Relaxed structures: Sc4BiSe3

The Bi and Se atoms of Sc4BiSe3 were arranged in different patterns on the sites that they share. All patterns used one cell of 16 atoms with 8 of these sites, and the atoms and the lattice relaxed.

Sc4BiSe3 (Fmmm), relaxed in r2SCAN:
{"group": "Fmmm", "cell": {"a": 7.956, "b": 7.966, "c": 11.209}, "sites": [["Bi", "4a", 0, 0, 0], ["Sc", "8e", 0.25, 0.25, 0], ["Sc", "8i", 0, 0, 0.2631], ["Se", "4b", 0, 0, 0.5], ["Se", "8f", 0.25, 0.25, 0.25]]}

Sc4BiSe3 (Fmmm), relaxed in PBEsol:
{"group": "Fmmm", "cell": {"a": 7.859, "b": 7.869, "c": 11.078}, "sites": [["Bi", "4a", 0, 0, 0], ["Sc", "8e", 0.25, 0.25, 0], ["Sc", "8i", 0, 0, 0.2634], ["Se", "4b", 0, 0, 0.5], ["Se", "8f", 0.25, 0.25, 0.25]]}

Sc4BiSe3 (Cmmm), relaxed in r2SCAN:
{"group": "Cmmm", "cell": {"a": 7.978, "b": 11.203, "c": 3.937}, "sites": [["Bi", "2a", 0, 0, 0], ["Sc", "4h", 0.2283, 0.5, 0.5], ["Sc", "4i", 0, 0.2602, 0], ["Se", "2b", 0, 0.5, 0], ["Se", "4f", 0.25, 0.25, 0.5]]}

Sc4BiSe3 (Cmmm), relaxed in PBEsol:
{"group": "Cmmm", "cell": {"a": 7.907, "b": 11.07, "c": 3.878}, "sites": [["Bi", "2a", 0, 0, 0], ["Sc", "4h", 0.2262, 0.5, 0.5], ["Sc", "4i", 0, 0.2612, 0], ["Se", "2b", 0, 0.5, 0], ["Se", "4f", 0.25, 0.25, 0.5]]}

Sc4BiSe3 (Pmmm), relaxed in PBEsol:
{"group": "Pmmm", "cell": {"a": 3.895, "b": 5.567, "c": 7.867}, "sites": [["Bi", "1a", 0, 0, 0], ["Sc", "1e", 0, 0.5, 0], ["Sc", "1g", 0, 0.5, 0.5], ["Sc", "2s", 0.5, 0, 0.2743], ["Se", "1c", 0, 0, 0.5], ["Se", "2t", 0.5, 0.5, 0.2524]]}

Sc4BiSe3 (P2/c), relaxed in PBEsol:
{"group": "P2/c", "cell": {"a": 6.815, "b": 7.824, "c": 6.753, "beta": 109.34}, "sites": [["Bi", "2e", 0, 0.3772, 0.25], ["Sc", "4g", 0.2648, 0.1158, 0.5089], ["Sc", "4g", 0.2722, 0.3604, 0.0009], ["Se", "2e", 0, 0.1219, 0.75], ["Se", "2f", 0.5, 0.1228, 0.25], ["Se", "2f", 0.5, 0.3764, 0.75]]}
